Relaxed crystal structures

CsNa3U4Mo2O20 (P-1), relaxed in r2SCAN+rVV10:
{"group": "P-1", "cell": {"a": 6.368, "b": 6.889, "c": 11.345, "alpha": 84.69, "beta": 76.41, "gamma": 79.83}, "sites": [["Cs", "1a", 0, 0, 0], ["Na", "1b", 0, 0, 0.5], ["Na", "2i", 0.0537, 0.4806, 0.666], ["U", "2i", 0.4575, 0.7652, 0.2455], ["U", "2i", 0.4915, 0.2586, 0.4336], ["Mo", "2i", 0.3886, 0.3235, 0.0992], ["O", "2i", 0.1145, 0.403, 0.1108], ["O", "2i", 0.1626, 0.7764, 0.3003], ["O", "2i", 0.1893, 0.3119, 0.4689], ["O", "2i", 0.2081, 0.7898, 0.6139], ["O", "2i", 0.2506, 0.2507, 0.8157], ["O", "2i", 0.4094, 0.064, 0.1269], ["O", "2i", 0.4306, 0.6611, 0.0526], ["O", "2i", 0.4566, 0.4214, 0.6032], ["O", "2i", 0.4581, 0.9578, 0.3943], ["O", "2i", 0.4717, 0.3927, 0.2291]]}

NaVMoO6 (P21/m), relaxed in r2SCAN+rVV10:
{"group": "P2_1/m", "cell": {"a": 9.334, "b": 3.634, "c": 7.219, "beta": 110.97}, "sites": [["Na", "2e", 0.7927, 0.25, -0.0313], ["V", "2e", 0.9403, 0.25, 0.6301], ["Mo", "2e", 0.5674, 0.25, 0.3424], ["O", "2e", 0.759, 0.25, 0.6287], ["O", "2e", 0.0497, 0.25, 0.862], ["O", "2e", 0.0543, 0.25, 0.4454], ["O", "2e", 0.6995, 0.25, 0.2302], ["O", "2e", 0.3943, 0.25, 0.1483], ["O", "2e", 0.4414, 0.25, 0.5739]]}

V2MoO8 (Pmmn), relaxed in r2SCAN+rVV10:
{"group": "Pmmn", "origin": 1, "cell": {"a": 18.951, "b": 3.632, "c": 4.131}, "sites": [["Mo", "2a", 0, 0, 0.0869], ["V", "4f", 0.1895, 0, 0.1071], ["O", "2a", 0, 0, 0.4967], ["O", "2b", 0, 0.5, -0.0157], ["O", "4f", 0.0987, 0, 0.0086], ["O", "4f", 0.1885, 0, 0.4894], ["O", "4f", 0.2914, 0, -0.0076]]}

ZrMo2O8 (P-3m1), relaxed in r2SCAN+rVV10:
{"group": "P-3m1", "cell": {"a": 5.922, "c": 5.526}, "sites": [["Zr", "1a", 0, 0, 0], ["Mo", "2d", "1/3", "2/3", 0.3111], ["O", "2d", "1/3", "2/3", 0.6188], ["O", "6i", 0.1677, 0.3354, 0.2109]]}

ZrMo2O8 (P-3m1), relaxed in r2SCAN:
{"group": "P-3m1", "cell": {"a": 5.878, "c": 6.153}, "sites": [["Zr", "1a", 0, 0, 0], ["Mo", "2d", "1/3", "2/3", 0.2897], ["O", "2d", "1/3", "2/3", 0.5659], ["O", "6i", 0.1678, 0.3356, 0.1929]]}

V2MoO8 (Pmn21), relaxed in r2SCAN+rVV10:
{"group": "Pmn2_1", "cell": {"a": 18.821, "b": 4.121, "c": 3.663}, "sites": [["V", "4b", 0.1896, 0.106, 0], ["Mo", "2a", 0, 0.0874, 0.0698], ["O", "2a", 0, 0.4989, 0.0594], ["O", "2a", 0, 0.9873, 0.5392], ["O", "4b", 0.0983, 0.0055, 1.0063], ["O", "4b", 0.1884, 0.4891, -0.0001], ["O", "4b", 0.2084, 0.0093, 0.501]]}

WMoO6 (P-1), relaxed in r2SCAN+rVV10:
{"group": "P-1", "cell": {"a": 5.24, "b": 5.041, "c": 7.676, "alpha": 90.22, "beta": 87.37, "gamma": 90.14}, "sites": [["Mo", "2i", 0.242, 0.2644, 0.2935], ["W", "2i", 0.7562, 0.7634, 0.207], ["O", "2i", 0.2465, 0.1554, 0.5065], ["O", "2i", 0.7529, 0.6528, 0.9921], ["O", "2i", 0.4589, 0.5411, 0.2976], ["O", "2i", 0.9483, 0.451, 0.2977], ["O", "2i", 0.0535, 0.9503, 0.204], ["O", "2i", 0.5427, 0.0425, 0.2042]]}

WMo2O9 (P21/m), relaxed in r2SCAN+rVV10:
{"group": "P2_1/m", "cell": {"a": 11.575, "b": 3.692, "c": 7.108, "beta": 103.54}, "sites": [["W", "2e", 0.052, 0.25, 0.212], ["Mo", "2e", 0.3858, 0.25, 0.2104], ["Mo", "2e", 0.7196, 0.25, 0.2101], ["O", "2e", 0.1981, 0.25, 0.1745], ["O", "2e", 0.5311, 0.25, 0.1753], ["O", "2e", 0.8661, 0.25, 0.1769], ["O", "2e", 0.0781, 0.25, 0.4559], ["O", "2e", 0.4089, 0.25, 0.451], ["O", "2e", 0.7408, 0.25, 0.45], ["O", "2e", 0.9811, 0.25, 0.8654], ["O", "2e", 0.3142, 0.25, 0.8651], ["O", "2e", 0.648, 0.25, 0.8673]]}

V2Mo2O11 (P-1), relaxed in r2SCAN+rVV10:
{"group": "P-1", "cell": {"a": 5.406, "b": 5.424, "c": 13.113, "alpha": 94.42, "beta": 95.76, "gamma": 94.2}, "sites": [["Mo", "2i", 0.303, 0.2063, 0.139], ["Mo", "2i", 0.7834, 0.7002, 0.1393], ["V", "2i", 0.9031, 0.81, 0.4118], ["V", "2i", 0.405, 0.309, 0.4118], ["O", "2i", 0.9585, 0.4516, 0.1462], ["O", "2i", 0.0945, 0.9559, 0.156], ["O", "2i", 0.4764, 0.5594, 0.1239], ["O", "2i", 0.5742, 0.0649, 0.1306], ["O", "2i", 0.3392, 0.3349, 0.2784], ["O", "2i", 0.7944, 0.8119, 0.2797], ["O", "2i", 0.1056, 0.6138, 0.4079], ["O", "2i", 0.5995, 0.1044, 0.4138], ["O", "2i", 0.1082, 0.1115, 0.437], ["O", "2i", 0.6193, 0.6053, 0.4417], ["O", "2i", 0.8009, 0.7681, 0.0009]]}

V2MoO8 (Pc), relaxed in r2SCAN+rVV10:
{"group": "Pn", "cell": {"a": 19.622, "b": 4.005, "c": 3.606, "beta": 89.98}, "sites": [["V", "2a", 0.005, 0.105, 0.04], ["V", "2a", 0.183, 0.0943, -0.019], ["Mo", "2a", 0.8159, 0.1045, -0.02], ["O", "2a", 0.0023, 0.5022, 0.0156], ["O", "2a", -0.0003, 1.0157, 0.4967], ["O", "2a", 0.099, 0.0207, -0.013], ["O", "2a", 0.1899, 0.4924, -0.0177], ["O", "2a", 0.21, -0.0015, 0.4821], ["O", "2a", 0.903, 0.0303, -0.013], ["O", "2a", 0.8131, 0.5297, -0.0191], ["O", "2a", 0.7934, 0.0069, 0.4813]]}

V2Mo2O11 (Imm2), relaxed in r2SCAN+rVV10:
{"group": "Imm2", "cell": {"a": 25.384, "b": 3.605, "c": 4.016}, "sites": [["V", "4c", 0.068, 0, 0.104], ["Mo", "4c", 0.3287, 0, 0.4057], ["O", "2a", 0, 0, 0.0143], ["O", "4c", 0.0695, 0, 0.4985], ["O", "4c", 0.4168, 0, 0.5094], ["O", "4c", 0.1492, 0, 0.0022], ["O", "4c", 0.3346, 0, 0.9785], ["O", "4c", 0.2634, 0, 0.4694]]}

V2Mo2O11 (P-1), relaxed in r2SCAN+rVV10:
{"group": "P-1", "cell": {"a": 5.443, "b": 5.375, "c": 26.021, "alpha": 95.76, "beta": 94.24, "gamma": 94.66}, "sites": [["Mo", "2i", 0.2917, 0.3655, 0.2077], ["Mo", "2i", 0.7858, 0.8486, 0.2076], ["Mo", "2i", 0.8676, 0.7596, 0.0689], ["Mo", "2i", 0.3738, 0.2791, 0.069], ["V", "2i", 0.9919, 0.8673, 0.3444], ["V", "2i", 0.4913, 0.3713, 0.3433], ["V", "2i", 0.1736, 0.2627, 0.4328], ["V", "2i", 0.6726, 0.7606, 0.4335], ["O", "2i", 0.5392, 0.0236, 0.2131], ["O", "2i", 0.043, 0.1598, 0.2199], ["O", "2i", 0.6416, 0.5398, 0.1964], ["O", "2i", 0.1513, 0.6357, 0.201], ["O", "2i", 0.611, 0.0919, 0.0618], ["O", "2i", 0.1022, 0.9769, 0.0539], ["O", "2i", 0.5263, 0.5825, 0.0842], ["O", "2i", 1.0202, 0.4968, 0.076], ["O", "2i", 0.8587, 0.8868, 0.1387], ["O", "2i", 0.3041, 0.2377, 0.1379], ["O", "2i", 0.7195, 0.6814, 0.0007], ["O", "2i", 0.4254, 0.4134, 0.2774], ["O", "2i", 0.8959, 0.8392, 0.2775], ["O", "2i", 0.1914, 0.6692, 0.3458], ["O", "2i", 0.684, 0.1654, 0.3406], ["O", "2i", 0.1958, 0.1712, 0.356], ["O", "2i", 0.7007, 0.6699, 0.3597], ["O", "2i", 0.9802, 0.4674, 0.4331], ["O", "2i", 0.4724, 0.9587, 0.4335], ["O", "2i", 0.9626, 0.9642, 0.4192], ["O", "2i", 0.4681, 0.454, 0.4192], ["O", "2i", 0.7515, 0.7493, 0.5004]]}
